Relaxed structures from a DFT study of Sn on In's site next to a vacancy of In in InGaZnO4 (P2/m)

They can include metastable forms and reference structures, such as a clean host or a free molecule. Learned potentials proposed many of the starting structures, and made any amorphous part.

A periodic cell (Ga24In22O96SnZn24, charge -2), relaxed in r2SCAN:
167
Lattice="-9.5138 3.2959 -8.5977 -2.0024 -9.8877 8.5977 -7.7605 6.5918 8.5977" pbc="T T T"
O -11.456 4.939 -5.434
O -8.62 3.299 -5.316
In -10.508 0 -4.275
In -7.636 1.651 -4.312
In -10.516 3.324 -4.289
O -6.652 0.001 -3.298
O -12.424 3.308 -3.284
O -9.551 -1.647 -3.159
O -9.557 1.658 -3.177
Zn -12.466 -0.001 -1.286
Zn -6.694 0.001 -1.323
Ga -3.817 1.635 -1.251
Zn -12.462 3.306 -1.295
Zn -6.707 3.302 -1.331
Ga -9.572 4.961 -1.266
Zn -12.457 6.598 -1.308
Ga -9.562 -1.639 -1.216
Ga -9.564 1.653 -1.233
Ga -15.318 8.237 -1.238
O -10.483 0.007 -1.061
O -10.472 3.311 -1.064
O -10.466 -3.295 -1.036
O -4.721 -0.02 -1.033
O -13.483 1.655 -0.955
O -7.709 -1.63 -0.907
O -7.705 1.648 -0.941
O -13.491 4.958 -0.926
O -9.566 -4.949 0.932
O -12.544 -3.319 0.934
O -9.566 -1.63 0.905
O -3.788 -1.635 0.939
O -9.559 1.655 0.863
O -3.799 1.656 0.913
O -15.313 4.928 0.939
O -9.552 4.925 0.947
O -15.329 8.232 0.945
O -12.57 -0.006 0.993
O -1.045 -0.005 1.012
O -12.527 3.303 0.966
O -6.799 3.288 1.042
O -6.801 -3.269 1.064
O -6.799 0.022 1.062
O -12.558 6.581 1.061
Ga -7.71 -4.937 1.217
Ga -13.49 -1.664 1.229
Ga -7.728 1.654 1.228
Ga -13.46 4.93 1.244
Zn -10.581 -6.593 1.302
Zn -10.581 -3.291 1.282
Zn -4.817 -3.287 1.311
Ga -7.724 -1.626 1.256
Ga -1.949 -1.647 1.256
Zn -10.614 0.016 1.339
Zn -4.814 0.007 1.309
Ga -13.479 1.65 1.254
Zn -10.576 3.289 1.281
Zn -16.327 6.581 1.324
O -13.614 -1.856 3.059
O -13.594 1.84 3.088
O -7.715 -4.937 3.164
O -10.617 -3.277 3.245
O -7.716 -1.621 3.195
O -1.949 -1.639 3.193
O -10.358 0.098 3.239
O -7.786 1.672 3.195
O -13.446 4.921 3.178
O -7.724 4.926 3.19
O -13.471 8.236 3.166
O -4.859 -3.285 3.3
O -4.862 0.017 3.292
O -10.558 3.217 3.277
O -16.371 3.281 3.322
O -4.871 3.3 3.29
O -16.367 6.575 3.304
O -10.606 6.572 3.278
In -6.767 -6.592 4.281
In -9.659 -4.91 4.275
In -3.883 -4.945 4.308
In -6.774 -3.285 4.295
In -12.522 -3.175 4.289
In -15.329 -1.606 4.28
In -9.712 -1.599 4.307
In -3.884 -1.637 4.315
In -6.766 0.01 4.305
In -15.33 1.598 4.295
Sn -9.674 1.625 4.318
In -3.861 1.674 4.291
In -12.52 3.175 4.303
In -6.746 3.303 4.303
In -15.374 4.915 4.309
In -9.647 4.926 4.298
In -12.517 6.566 4.272
O -8.674 -6.574 5.287
O -2.907 -6.601 5.315
O -14.421 -3.305 5.332
O -8.669 -3.272 5.288
O -2.907 -3.293 5.315
O -8.674 0.101 5.349
O -8.683 3.214 5.295
O -5.821 -8.259 5.403
O -11.575 -4.925 5.406
O -5.823 -4.948 5.411
O -5.822 -1.633 5.422
O -14.651 -0.007 5.395
O -17.345 1.647 5.437
O -5.815 1.651 5.418
O -14.404 3.3 5.352
O -11.568 4.92 5.403
O -11.43 -1.828 5.507
O -11.324 1.843 5.503
Zn -2.946 -6.604 7.305
Zn -8.725 -3.285 7.264
Ga -11.551 -1.646 7.342
Zn -14.433 0.003 7.266
Zn -8.687 0.005 7.34
Zn -14.458 3.302 7.311
Zn -8.702 3.276 7.3
Ga -11.568 4.923 7.341
Zn -8.701 6.576 7.293
Ga -5.83 -4.949 7.36
Ga -5.82 -1.651 7.375
Ga -17.315 1.644 7.36
Ga -11.532 1.65 7.366
Ga -5.815 1.648 7.365
O -6.741 -6.614 7.528
O -6.751 -3.295 7.516
O -6.723 0.01 7.549
O -3.979 -8.267 7.636
O -3.977 -4.949 7.636
O -12.494 -3.301 7.637
O -18.238 -0.005 7.577
O -12.45 0.015 7.597
O -12.482 3.289 7.615
O -6.733 3.292 7.573
O -9.73 -4.943 7.665
O -15.485 -1.659 7.729
O -9.693 -1.631 7.735
O -15.476 1.666 7.731
O -9.722 4.917 7.655
O -9.687 1.643 7.77
O -5.838 -4.944 9.434
O -5.823 -1.664 9.455
O -11.553 -1.647 9.549
O -8.815 -3.315 9.636
O -14.55 0.001 9.647
O -11.548 1.659 9.571
O -8.774 -0.005 9.685
O -8.789 3.31 9.666
Ga -3.952 -8.235 9.837
Ga -9.717 -4.953 9.84
Ga -9.706 -1.652 9.838
Ga -15.471 -1.65 9.812
Zn -6.815 -6.583 9.918
Zn -12.574 -3.299 9.88
Zn -6.838 -3.304 9.889
Zn -12.571 0.003 9.892
Ga -9.697 1.647 9.856
Zn -6.799 -0.023 9.952
O -6.896 -3.301 11.843
O -9.715 -1.659 11.785
O -9.702 1.649 11.798
O -12.615 -0.004 11.889
In -8.743 -3.302 12.908
In -11.639 -1.66 12.894
In -8.75 -0.012 12.918
O -10.666 -3.324 13.907
O -7.841 -4.965 14.032

A periodic cell (Ga24In22O96SnZn24, charge -1, net moment 1 μB), relaxed in HSEsol:
167
Lattice="-9.4319 3.2695 -8.5301 -1.9852 -9.8084 8.5301 -7.6937 6.5389 8.5301" pbc="T T T"
O -11.362 4.901 -5.387
O -8.54 3.275 -5.269
In -7.574 1.645 -4.259
In -10.427 3.293 -4.26
In -10.423 0.006 -4.245
O -6.594 0.006 -3.274
O -12.319 3.272 -3.265
O -9.482 1.647 -3.155
O -9.471 -1.632 -3.147
Zn -12.361 -0.001 -1.277
Zn -6.64 -0.001 -1.309
Zn -12.357 3.273 -1.29
Zn -6.658 3.274 -1.309
Ga -9.494 4.917 -1.25
Zn -12.349 6.541 -1.314
Ga -9.482 -1.63 -1.214
Ga -9.489 1.636 -1.223
Ga -3.78 1.616 -1.233
Ga -15.178 8.176 -1.24
O -10.373 -3.281 -1.055
O -10.395 0 -1.058
O -4.683 -0.022 -1.031
O -10.388 3.283 -1.048
O -7.643 -1.626 -0.908
O -13.37 1.64 -0.933
O -7.645 1.63 -0.934
O -13.366 4.916 -0.921
O -9.471 -4.913 0.9
O -12.436 -3.286 0.948
O -9.488 -1.629 0.886
O -3.758 -1.631 0.924
O -9.485 1.637 0.855
O -3.762 1.626 0.898
O -15.182 4.914 0.913
O -9.475 4.889 0.944
O -15.182 8.175 0.909
O -6.75 -3.256 1.045
O -12.461 -0.006 0.994
O -1.025 -0.005 1.005
O -12.433 3.273 0.985
O -6.755 3.257 1.03
O -12.456 6.538 1.047
O -6.747 0.014 1.052
Ga -7.644 -4.896 1.234
Ga -13.369 -1.647 1.226
Ga -7.662 -1.621 1.242
Ga -1.932 -1.632 1.241
Ga -13.361 1.631 1.25
Ga -7.67 1.633 1.219
Ga -13.347 4.895 1.233
Zn -10.484 -6.539 1.299
Zn -10.487 -3.272 1.278
Zn -4.779 -3.263 1.302
Zn -10.519 0.008 1.327
Zn -4.777 -0.004 1.298
Zn -10.488 3.26 1.271
Zn -16.186 6.544 1.319
O -7.648 -4.909 3.15
O -13.486 -1.806 3.064
O -13.467 1.785 3.094
O -10.525 -3.262 3.226
O -7.652 -1.619 3.168
O -1.936 -1.625 3.165
O -10.261 0.089 3.215
O -7.725 1.651 3.173
O -4.855 3.222 3.235
O -13.336 4.886 3.156
O -7.648 4.883 3.173
O -13.355 8.179 3.154
O -4.823 -3.266 3.276
O -4.827 0.001 3.267
O -10.468 3.191 3.255
O -16.254 3.307 3.26
O -16.226 6.544 3.281
O -10.516 6.524 3.261
In -15.244 -1.677 4.157
In -15.242 1.665 4.172
In -12.408 6.515 4.248
In -6.708 -6.54 4.276
In -9.578 -4.874 4.255
In -3.852 -4.903 4.282
In -6.717 -3.26 4.262
In -12.412 -3.166 4.257
In -9.631 -1.592 4.271
In -3.854 -1.632 4.277
In -6.715 0 4.264
Sn -9.593 1.608 4.281
In -3.834 1.633 4.254
In -12.41 3.162 4.268
In -6.7 3.261 4.272
In -15.247 4.902 4.272
In -9.566 4.886 4.26
O -8.592 -3.248 5.242
O -8.612 3.188 5.245
O -8.601 -6.519 5.255
O -2.879 -6.549 5.269
O -14.318 -3.272 5.264
O -2.886 -3.266 5.269
O -8.601 0.096 5.301
O -14.301 3.262 5.28
O -5.768 -8.192 5.367
O -11.48 -4.892 5.365
O -5.774 -4.905 5.375
O -5.776 -1.623 5.379
O -14.477 -0.01 5.387
O -17.141 1.622 5.361
O -5.767 1.63 5.369
O -11.469 4.88 5.355
O -11.339 -1.82 5.458
O -11.233 1.829 5.451
Zn -2.92 -6.548 7.247
Zn -8.643 -3.263 7.198
Zn -14.336 3.275 7.235
Zn -8.625 3.256 7.237
Zn -8.626 6.524 7.232
Ga -5.778 -4.91 7.308
Ga -11.442 -1.647 7.285
Ga -5.769 -1.636 7.314
Zn -8.618 0.003 7.274
Ga -17.16 1.629 7.29
Ga -11.426 1.645 7.306
Ga -5.76 1.641 7.301
Ga -11.47 4.883 7.284
Zn -14.273 0.002 7.371
O -6.682 -6.561 7.482
O -6.689 -3.269 7.479
O -18.073 -0.004 7.48
O -12.328 0.011 7.508
O -6.664 0.011 7.503
O -12.381 3.262 7.54
O -6.666 3.279 7.476
O -3.936 -8.197 7.583
O -9.647 -4.895 7.616
O -3.943 -4.911 7.589
O -12.391 -3.276 7.572
O -15.334 -1.627 7.625
O -15.328 1.629 7.626
O -9.638 4.882 7.595
O -9.603 -1.629 7.679
O -9.599 1.634 7.703
O -5.785 -4.911 9.388
O -5.773 -1.643 9.408
O -11.454 -1.632 9.47
O -11.453 1.644 9.479
O -8.73 -3.289 9.596
O -14.415 0.001 9.557
O -8.713 -0.002 9.604
O -8.708 3.286 9.585
Ga -3.914 -8.173 9.758
Zn -6.77 -6.553 9.8
Ga -9.636 -4.914 9.762
Zn -12.469 -3.272 9.809
Zn -6.773 -3.276 9.803
Ga -15.337 -1.64 9.765
Ga -9.62 -1.64 9.762
Zn -6.752 0.003 9.826
Ga -9.615 1.641 9.775
Zn -12.438 0.003 9.853
O -9.624 -1.642 11.701
O -9.63 1.644 11.704
O -6.789 -3.275 11.783
O -12.511 -0.005 11.816
In -8.673 -3.276 12.794
In -11.539 -1.648 12.803
In -8.685 0.003 12.81
O -10.568 -3.3 13.789
O -7.718 -4.913 13.889

A periodic cell (Ga24In22O96SnZn24, charge -2), relaxed in HSEsol:
167
Lattice="-9.4319 3.2695 -8.5301 -1.9852 -9.8084 8.5301 -7.6937 6.5389 8.5301" pbc="T T T"
O -11.359 4.896 -5.387
O -8.545 3.272 -5.268
In -7.57 1.637 -4.277
In -10.426 3.296 -4.255
In -10.418 0 -4.242
O -6.595 0.002 -3.277
O -12.317 3.28 -3.264
O -9.475 1.643 -3.157
O -9.469 -1.633 -3.138
Zn -12.359 -0.001 -1.28
Zn -6.637 0.001 -1.315
Zn -12.355 3.28 -1.288
Zn -6.65 3.276 -1.324
Ga -9.49 4.921 -1.257
Zn -12.35 6.545 -1.3
Ga -9.48 -1.627 -1.208
Ga -9.482 1.64 -1.225
Ga -3.783 1.622 -1.243
Ga -15.186 8.172 -1.231
O -10.392 0.006 -1.056
O -10.382 3.284 -1.059
O -10.375 -3.27 -1.033
O -4.68 -0.019 -1.029
O -7.642 -1.617 -0.897
O -13.365 1.641 -0.945
O -7.638 1.635 -0.932
O -13.373 4.918 -0.916
O -9.484 -4.91 0.923
O -12.436 -3.292 0.929
O -9.485 -1.618 0.896
O -3.757 -1.621 0.931
O -9.478 1.642 0.856
O -3.767 1.643 0.903
O -15.182 4.889 0.93
O -9.471 4.886 0.936
O -15.198 8.167 0.936
O -12.463 -0.006 0.991
O -1.036 -0.004 1.008
O -12.42 3.277 0.962
O -6.741 3.262 1.037
O -6.744 -3.243 1.061
O -6.741 0.022 1.058
O -12.451 6.528 1.058
Ga -7.644 -4.898 1.211
Ga -13.374 -1.652 1.218
Ga -7.658 -1.613 1.249
Ga -1.932 -1.633 1.247
Ga -13.363 1.637 1.243
Ga -7.662 1.641 1.221
Ga -13.344 4.89 1.237
Zn -10.49 -6.54 1.296
Zn -10.489 -3.265 1.275
Zn -4.775 -3.26 1.303
Zn -10.521 0.015 1.33
Zn -4.773 0.009 1.302
Zn -10.485 3.262 1.274
Zn -16.187 6.528 1.316
O -13.503 -1.854 3.035
O -7.649 -4.898 3.144
O -13.483 1.838 3.064
O -13.355 8.171 3.146
O -10.525 -3.253 3.225
O -7.648 -1.608 3.175
O -1.932 -1.627 3.171
O -10.256 0.096 3.217
O -7.719 1.659 3.175
O -13.331 4.885 3.158
O -7.659 4.886 3.168
O -4.816 -3.258 3.279
O -4.82 0.017 3.272
O -10.465 3.193 3.256
O -16.232 3.257 3.301
O -4.83 3.271 3.269
O -16.225 6.523 3.283
O -10.514 6.52 3.259
In -6.708 -6.539 4.248
In -9.576 -4.872 4.243
In -15.199 -1.595 4.244
In -12.41 6.514 4.238
In -3.849 -4.905 4.274
In -6.715 -3.259 4.261
In -12.414 -3.154 4.256
In -9.627 -1.588 4.274
In -3.85 -1.624 4.28
In -6.708 0.009 4.272
In -15.2 1.587 4.259
Sn -9.587 1.614 4.285
In -3.828 1.66 4.258
In -12.413 3.154 4.27
In -6.688 3.277 4.27
In -15.242 4.876 4.275
In -9.564 4.887 4.263
O -8.6 -6.522 5.24
O -8.592 -3.247 5.241
O -8.608 3.19 5.248
O -2.883 -6.548 5.268
O -14.298 -3.281 5.285
O -2.882 -3.266 5.267
O -8.597 0.102 5.303
O -14.281 3.276 5.305
O -5.77 -8.192 5.356
O -11.475 -4.889 5.36
O -5.772 -4.908 5.363
O -5.77 -1.62 5.374
O -14.543 -0.007 5.35
O -17.199 1.634 5.389
O -5.765 1.637 5.372
O -11.467 4.882 5.356
O -11.325 -1.825 5.463
O -11.222 1.838 5.458
Zn -2.92 -6.551 7.244
Zn -8.65 -3.258 7.203
Zn -14.31 0.003 7.208
Zn -8.627 3.25 7.238
Zn -8.625 6.523 7.232
Ga -5.78 -4.909 7.299
Ga -11.452 -1.634 7.286
Ga -5.769 -1.637 7.314
Zn -8.613 0.005 7.28
Ga -17.165 1.63 7.299
Ga -11.433 1.638 7.308
Ga -5.764 1.636 7.305
Zn -14.334 3.275 7.251
Ga -11.469 4.884 7.282
O -6.682 -6.561 7.464
O -6.692 -3.269 7.452
O -18.079 -0.005 7.513
O -12.343 0.015 7.531
O -6.664 0.01 7.486
O -6.674 3.266 7.51
O -3.943 -8.201 7.578
O -9.645 -4.903 7.606
O -3.941 -4.91 7.577
O -12.386 -3.275 7.575
O -12.374 3.264 7.553
O -9.637 4.879 7.598
O -15.35 -1.646 7.671
O -9.609 -1.618 7.676
O -9.603 1.63 7.709
O -15.341 1.652 7.673
O -5.789 -4.904 9.357
O -5.774 -1.65 9.379
O -11.455 -1.633 9.472
O -11.45 1.646 9.492
O -8.74 -3.288 9.563
O -14.426 0.002 9.577
O -8.7 -0.004 9.612
O -8.714 3.283 9.594
Ga -15.338 -1.637 9.738
Ga -3.918 -8.169 9.762
Zn -6.756 -6.53 9.844
Ga -9.633 -4.913 9.764
Zn -12.466 -3.273 9.806
Zn -6.778 -3.277 9.812
Ga -9.622 -1.639 9.763
Zn -12.463 0.004 9.819
Ga -9.614 1.635 9.78
Zn -6.74 -0.023 9.877
O -9.632 -1.645 11.696
O -9.62 1.636 11.709
O -6.838 -3.275 11.753
O -12.506 -0.004 11.802
In -8.667 -3.275 12.806
In -11.538 -1.646 12.793
In -8.676 -0.011 12.817
O -10.574 -3.297 13.792
O -7.776 -4.925 13.918
